Relaxed structures from a DFT study of these cases:
- Mo(CO)6 adsorbed on a full inhibitor layer of (dimethylamino)trimethylsilane (bound by SiMe3(NMe2) + H* → SiC3H9* + C2H7N; 2.7 per nm²), less one molecule per cell, on amorphous Al2O3 with 7.2 OH per nm²
- the reaction Mo(CO)6 → Mo(CO)5* + CO at a full inhibitor layer of (dimethylamino)trimethylsilane (bound by SiMe3(NMe2) + H* → SiC3H9* + C2H7N; 2.7 per nm²), less one molecule per cell, on amorphous Al2O3 with 7.2 OH per nm²
- the reaction Mo(CO)6 → Mo(CO)5* + CO at a full inhibitor layer of (dimethylamino)trimethylsilane (bound by SiMe3(NMe2) + H* → SiC3H9* + C2H7N; 2.7 per nm²) on amorphous Al2O3 with 7.2 OH per nm²
- Mo(CO)6 adsorbed on a full inhibitor layer of (dimethylamino)trimethylsilane (bound by SiMe3(NMe2) + H* → SiC3H9* + C2H7N; 2.7 per nm²) on amorphous Al2O3 with 7.2 OH per nm²

They can include metastable forms and reference structures, such as a clean host or a free molecule. Learned potentials proposed many of the starting structures, and made any amorphous part.

A slab (Al36C6H30O61Si2), relaxed in r2SCAN+rVV10 with the first 52 atoms held:
135
Lattice="10.3634 0 0 -0.0736 10.699 0 0 0 27.5" pbc="T T F"
H 0.559 4.656 6
H 9.607 0.713 6.199
H 5.632 10.403 6.731
O 0.467 5.129 6.829
O 9.748 10.666 6.761
H 9.216 6.821 7.071
O 5.081 10.394 7.52
H 5.85 3.325 7.611
H 1.074 0.032 7.696
O 8.667 6.339 7.703
O 9.895 2.857 7.856
O 7.309 9.059 7.923
O 7.394 1.112 8.008
O 5.21 2.731 8.013
O 2.407 3.369 8.13
Al 9.449 4.684 8.081
Al 1.776 5.05 8.104
O 2.843 6.349 8.106
Al 8.641 10.293 8.097
O 1.708 0.529 8.281
Al 1.059 2.227 8.485
Al 5.694 1.061 8.626
O 7.882 4.029 8.639
O 9.609 8.793 8.656
Al 8.473 2.212 8.85
Al 5.698 9.097 8.78
Al 8.071 7.672 8.858
O 3.776 9.044 9.201
Al 3.864 3.176 9.336
O 0.419 4.942 9.326
O 9.387 0.712 9.424
Al 3.141 7.388 9.432
O 4.031 1.361 9.509
O 6.329 7.542 9.528
Al 2.936 10.63 9.5
O 5.972 10.427 9.972
Al 6.879 4.149 10.114
O 0.801 2.328 10.245
O 5.134 4.168 10.174
Al 10.305 8.272 10.16
O 1.593 7.613 10.329
O 9.011 7.104 10.36
O 7.605 2.534 10.503
O 2.728 4.054 10.619
Al 0.226 0.58 10.739
O 4.096 6.629 10.674
Al 0.954 4.024 10.781
O 1.936 10.629 10.955
O 7.274 5.504 11.122
Al 5.875 6.843 11.183
O 9.971 9.604 11.252
Al 4.009 4.947 11.604
Al 5.879 10.122 11.643
Al 8.892 5.928 11.702
O 10.067 4.554 11.954
Al 8.007 1.816 12.092
Al 1.995 7.277 12.081
O 9.728 1.312 12.204
O 6.369 8.454 12.197
O 4.382 10.546 12.505
O 6.874 0.553 12.584
O 2.477 5.65 12.566
O 5.237 5.973 12.618
O 0.286 7.441 12.673
Al 2.548 10.397 12.687
O 4.491 3.601 12.81
Al 10.099 9.143 12.902
O 2.754 8.529 13.07
O 7.604 3.119 13.174
O 2.3 1.442 13.3
O 8.628 5.937 13.507
O 0.893 10.239 13.524
Al 0.379 1.226 13.717
Al 3.506 2.548 13.798
Al 6.013 3.341 13.809
Al 9.705 4.351 13.826
Al 7.074 8.519 13.876
Al 5.359 0.232 14.047
O 8.825 8.621 13.965
Al 2.26 5.391 14.3
Al 5.146 6.152 14.321
O 0.218 2.89 14.36
O 5.059 1.912 14.501
O 0.559 5.528 14.54
Al 9.962 7.055 14.451
H 1.624 3.338 14.849
O 2.582 3.711 14.807
O 6.502 7.152 14.802
O 6.624 9.994 14.798
O 9.434 0.839 14.949
O 6.04 4.725 14.93
O 3.502 6.543 14.875
Al 2.863 8.337 14.94
O 3.886 10 14.916
Al 7.654 5.633 15.09
O 1 8.052 15.187
O 8.65 4.164 15.345
Al 8.043 10.657 15.695
Al 9.253 2.518 15.768
O 8.862 6.76 15.938
H 3.918 10.06 15.888
H 0.839 8.368 16.086
O 7.624 1.612 16.292
H 8.555 7.6 16.332
O 3.1 8.552 16.687
O 8.46 9.476 16.88
H 7.033 1.875 16.998
H 0.627 5.604 17.125
O 10.172 2.571 17.224
H 3.058 7.791 17.266
H 2.088 4.692 17.556
H 0.645 0.327 17.921
C 1.12 5.046 17.925
H 1.12 9.344 17.967
H 8.244 4.79 18.254
Si 9.022 9.562 18.432
C 0.449 10.069 18.437
Si 0.047 3.601 18.458
H 9.393 7.123 18.65
H 1.308 5.729 18.759
H 8.292 1.129 18.984
C 8.757 4.252 19.057
H 7.78 7.555 19.218
C 8.825 7.877 19.199
H 6.945 10.628 19.292
C 8.091 0.129 19.372
H 8.11 3.437 19.389
H 1.834 2.259 19.54
H 0.806 10.203 19.462
C 0.895 2.713 19.865
H 8.865 4.946 19.894
H 9.19 7.877 20.229
H 0.267 1.916 20.269
H 8.346 0.134 20.435
H 1.122 3.404 20.681

A slab (Al36C12H30MoO67Si2), relaxed in r2SCAN+rVV10 with the first 52 atoms held:
148
Lattice="10.3634 0 0 -0.0736 10.699 0 0 0 30" pbc="T T F"
H 0.559 4.656 6
H 9.607 0.713 6.199
H 5.632 10.403 6.731
O 0.467 5.129 6.829
O 9.748 10.666 6.761
H 9.216 6.821 7.071
O 5.081 10.394 7.52
H 5.85 3.325 7.611
H 1.074 0.032 7.696
O 8.667 6.339 7.703
O 9.895 2.857 7.856
O 7.309 9.059 7.923
O 7.394 1.112 8.008
O 5.21 2.731 8.013
O 2.407 3.369 8.13
Al 9.449 4.684 8.081
Al 1.776 5.05 8.104
O 2.843 6.349 8.106
Al 8.641 10.293 8.097
O 1.708 0.529 8.281
Al 1.059 2.227 8.485
Al 5.694 1.061 8.626
O 7.882 4.029 8.639
O 9.609 8.793 8.656
Al 8.473 2.212 8.85
Al 5.698 9.097 8.78
Al 8.071 7.672 8.858
O 3.776 9.044 9.201
Al 3.864 3.176 9.336
O 0.419 4.942 9.326
O 9.387 0.712 9.424
Al 3.141 7.388 9.432
O 4.031 1.361 9.509
O 6.329 7.542 9.528
Al 2.936 10.63 9.5
O 5.972 10.427 9.972
Al 6.879 4.149 10.114
O 0.801 2.328 10.245
O 5.134 4.168 10.174
Al 10.305 8.272 10.16
O 1.593 7.613 10.329
O 9.011 7.104 10.36
O 7.605 2.534 10.503
O 2.728 4.054 10.619
Al 0.226 0.58 10.739
O 4.096 6.629 10.674
Al 0.954 4.024 10.781
O 1.936 10.629 10.955
O 7.274 5.504 11.122
Al 5.875 6.843 11.183
O 9.971 9.604 11.252
Al 4.009 4.947 11.604
Al 5.876 10.127 11.649
Al 8.887 5.934 11.715
O 10.06 4.559 11.952
Al 8.013 1.819 12.093
Al 1.998 7.274 12.08
O 9.73 1.306 12.207
O 6.371 8.459 12.195
O 2.474 5.64 12.548
O 6.866 0.565 12.587
O 5.237 5.961 12.603
O 4.382 10.521 12.56
O 0.289 7.444 12.66
Al 2.538 10.386 12.688
O 4.503 3.585 12.809
Al 10.104 9.144 12.895
O 2.761 8.519 13.087
O 7.63 3.117 13.19
O 2.31 1.425 13.317
O 8.619 5.947 13.526
O 0.893 10.239 13.524
Al 0.374 1.231 13.724
Al 3.514 2.54 13.8
Al 6.03 3.335 13.811
Al 9.668 4.371 13.835
Al 7.089 8.522 13.872
O 8.834 8.632 13.955
Al 5.37 0.217 14.077
O 0.208 2.909 14.345
Al 2.258 5.363 14.275
Al 5.163 6.136 14.3
Al 9.96 7.059 14.433
O 5.057 1.897 14.521
O 0.568 5.545 14.525
H 1.6 3.326 14.822
O 2.57 3.692 14.794
O 3.507 6.513 14.835
O 6.492 7.165 14.783
O 6.643 9.998 14.81
O 6.039 4.716 14.92
O 9.474 0.84 14.979
Al 2.876 8.278 14.958
O 3.887 9.891 15.029
Al 7.636 5.662 15.232
O 1.007 8.087 15.192
O 8.656 4.194 15.384
Al 8.049 10.694 15.718
Al 9.272 2.546 15.789
O 8.913 6.815 15.926
H 0.704 8.673 15.9
H 3.901 10.11 15.971
O 7.672 1.656 16.282
H 8.629 7.645 16.356
O 3.048 8.159 16.803
H 6.993 1.984 16.883
O 8.495 9.503 16.894
H 0.549 5.641 17.004
H 0.745 0.329 17.118
H 2.417 7.477 17.066
O 10.244 2.626 17.207
H 2.129 4.873 17.317
O 6.705 6.065 17.312
C 5.396 3.204 17.533
O 4.38 3.679 17.616
H 1.396 9.483 17.646
O 5.721 0.159 17.676
C 5.903 6.842 17.651
C 1.168 5.151 17.758
C 5.286 9.795 17.934
C 0.698 10.281 17.914
Si 9.341 9.658 18.311
Si 0.262 3.637 18.42
H 9.915 7.251 18.416
Mo 4.542 8.015 18.533
H 8.418 4.75 18.589
H 1.352 5.853 18.576
H 1.198 0.082 18.786
H 8.465 1.142 18.983
C 9.459 7.975 19.094
H 2.263 2.369 19.18
C 9.08 4.235 19.288
C 3.852 6.287 19.41
H 8.484 7.582 19.385
C 8.561 0.16 19.452
C 1.361 2.766 19.653
H 8.525 3.404 19.732
H 7.494 10.514 19.744
C 3.229 9.017 19.794
O 3.607 5.369 20.046
H 10.073 8.018 19.999
H 0.836 1.933 20.128
H 9.318 4.938 20.09
C 5.774 8.068 20.063
H 9.144 0.287 20.369
H 1.677 3.45 20.443
O 2.613 9.505 20.621
O 6.476 8.103 20.976

A slab (Al36C11H30MoO66Si2), relaxed in r2SCAN+rVV10 with the first 52 atoms held:
146
Lattice="10.3634 0 0 -0.0736 10.699 0 0 0 30" pbc="T T F"
H 0.559 4.656 6
H 9.607 0.713 6.199
H 5.632 10.403 6.731
O 0.467 5.129 6.829
O 9.748 10.666 6.761
H 9.216 6.821 7.071
O 5.081 10.394 7.52
H 5.85 3.325 7.611
H 1.074 0.032 7.696
O 8.667 6.339 7.703
O 9.895 2.857 7.856
O 7.309 9.059 7.923
O 7.394 1.112 8.008
O 5.21 2.731 8.013
O 2.407 3.369 8.13
Al 9.449 4.684 8.081
Al 1.776 5.05 8.104
O 2.843 6.349 8.106
Al 8.641 10.293 8.097
O 1.708 0.529 8.281
Al 1.059 2.227 8.485
Al 5.694 1.061 8.626
O 7.882 4.029 8.639
O 9.609 8.793 8.656
Al 8.473 2.212 8.85
Al 5.698 9.097 8.78
Al 8.071 7.672 8.858
O 3.776 9.044 9.201
Al 3.864 3.176 9.336
O 0.419 4.942 9.326
O 9.387 0.712 9.424
Al 3.141 7.388 9.432
O 4.031 1.361 9.509
O 6.329 7.542 9.528
Al 2.936 10.63 9.5
O 5.972 10.427 9.972
Al 6.879 4.149 10.114
O 0.801 2.328 10.245
O 5.134 4.168 10.174
Al 10.305 8.272 10.16
O 1.593 7.613 10.329
O 9.011 7.104 10.36
O 7.605 2.534 10.503
O 2.728 4.054 10.619
Al 0.226 0.58 10.739
O 4.096 6.629 10.674
Al 0.954 4.024 10.781
O 1.936 10.629 10.955
O 7.274 5.504 11.122
Al 5.875 6.843 11.183
O 9.971 9.604 11.252
Al 4.009 4.947 11.604
Al 5.877 10.125 11.648
Al 8.886 5.933 11.717
O 10.059 4.557 11.953
Al 8.012 1.818 12.094
Al 1.999 7.275 12.079
O 9.73 1.308 12.206
O 6.373 8.459 12.194
O 2.472 5.64 12.545
O 6.868 0.561 12.588
O 5.237 5.963 12.602
O 4.383 10.52 12.557
O 0.29 7.446 12.661
Al 2.538 10.389 12.689
O 4.505 3.587 12.811
Al 10.105 9.146 12.896
O 2.76 8.522 13.084
O 7.632 3.113 13.196
O 2.31 1.427 13.316
O 8.621 5.947 13.529
O 0.89 10.242 13.529
Al 0.372 1.235 13.723
Al 3.517 2.539 13.8
Al 6.031 3.334 13.818
Al 9.664 4.37 13.837
Al 7.09 8.519 13.87
O 8.836 8.636 13.957
Al 5.373 0.217 14.074
Al 2.259 5.362 14.272
Al 5.167 6.133 14.299
O 0.208 2.909 14.353
Al 9.963 7.056 14.43
O 5.058 1.894 14.516
O 0.569 5.542 14.523
H 1.6 3.326 14.818
O 2.571 3.692 14.792
O 3.509 6.512 14.829
O 6.493 7.166 14.783
O 6.642 9.994 14.813
O 6.041 4.717 14.92
O 9.457 0.851 14.974
Al 2.883 8.277 14.951
O 3.889 9.893 15.024
O 1.015 8.083 15.192
Al 7.633 5.661 15.252
O 8.656 4.192 15.391
Al 8.052 10.682 15.716
Al 9.266 2.547 15.794
O 8.924 6.816 15.925
H 0.712 8.663 15.904
H 3.9 10.116 15.965
O 7.655 1.643 16.299
H 8.644 7.646 16.356
O 3.068 8.157 16.796
O 8.509 9.503 16.897
H 7.027 1.878 16.983
H 0.624 5.591 16.977
H 2.436 7.478 17.062
H 0.762 0.357 17.16
O 10.223 2.612 17.223
H 2.186 4.794 17.312
O 6.751 6.044 17.28
C 5.962 6.84 17.611
H 1.416 9.487 17.611
O 5.701 0.177 17.73
C 1.228 5.101 17.744
C 0.721 10.272 17.92
C 5.283 9.801 17.962
Si 9.366 9.64 18.31
Si 0.289 3.616 18.426
H 9.963 7.236 18.387
Mo 4.584 7.976 18.503
H 8.481 4.797 18.639
H 1.424 5.813 18.551
H 1.23 0.03 18.811
H 8.527 1.123 19.032
C 9.493 7.946 19.069
H 2.285 2.326 19.159
C 3.983 6.159 19.248
C 9.138 4.252 19.321
H 8.519 7.539 19.344
C 8.595 0.126 19.473
C 1.389 2.725 19.642
H 7.518 10.494 19.746
H 8.565 3.434 19.764
O 3.812 5.157 19.773
C 3.225 8.871 19.798
C 5.805 8.009 20.043
H 10.097 7.984 19.981
H 0.863 1.894 20.117
H 9.41 4.937 20.128
H 9.171 0.215 20.399
H 1.719 3.403 20.434
O 2.573 9.289 20.637
O 6.505 8.041 20.958
